Relaxed crystal structures

CdBeS2 (Pna21), relaxed in r2SCANh:
{"group": "Pna2_1", "cell": {"a": 6.433, "b": 7.661, "c": 6.185}, "sites": [["Cd", "4a", 0.0898, 0.1222, 0], ["Be", "4a", 0.0708, 0.6257, 0.0008], ["S", "4a", 0.0496, 0.5962, 0.6589], ["S", "4a", 0.1106, 0.154, 0.5925]]}

BaHgS2 (Pmc21), relaxed in r2SCANh:
{"group": "Pmc2_1", "cell": {"a": 4.242, "b": 14.473, "c": 7.393}, "sites": [["Ba", "2a", 0, 0.1012, 0], ["Ba", "2a", 0, 0.3903, 0.3243], ["Hg", "2b", 0.5, 0.1415, 0.5033], ["Hg", "2b", 0.5, 0.353, 0.8402], ["S", "2a", 0, 0.2211, 0.6121], ["S", "2b", 0.5, 0.0166, 0.276], ["S", "2b", 0.5, 0.2632, 0.1038], ["S", "2b", 0.5, 0.4678, 0.6166]]}

NaTlS2 (Pna21), relaxed in r2SCANh:
{"group": "Pna2_1", "cell": {"a": 7.235, "b": 9.059, "c": 6.862}, "sites": [["Na", "4a", 0.0822, 0.1206, 0], ["Tl", "4a", 0.069, 0.6267, 0.0087], ["S", "4a", 0.0572, 0.613, 0.3786], ["S", "4a", 0.0943, 0.1402, 0.4024]]}

NaTlS2 (R-3m), relaxed in r2SCANh:
{"group": "R-3m", "cell": {"a": 3.909, "c": 20.019}, "sites": [["Na", "3a", 0, 0, 0], ["Tl", "3b", 0, 0, 0.5], ["S", "6c", 0, 0, 0.2421]]}

MgZnS2 (P-4m2), relaxed in r2SCANh:
{"group": "P-4m2", "cell": {"a": 3.902, "c": 5.545}, "sites": [["Mg", "1a", 0, 0, 0], ["Zn", "1c", 0.5, 0.5, 0.5], ["S", "2g", 0, 0.5, 0.2622]]}

MgZnS2 (Pna21), relaxed in r2SCANh:
{"group": "Pna2_1", "cell": {"a": 6.781, "b": 7.847, "c": 6.351}, "sites": [["Mg", "4a", 0.087, 0.1236, 0], ["Zn", "4a", 0.0802, 0.6258, -0.0025], ["S", "4a", 0.0745, 0.6185, 0.6287], ["S", "4a", 0.0908, 0.1319, 0.614]]}
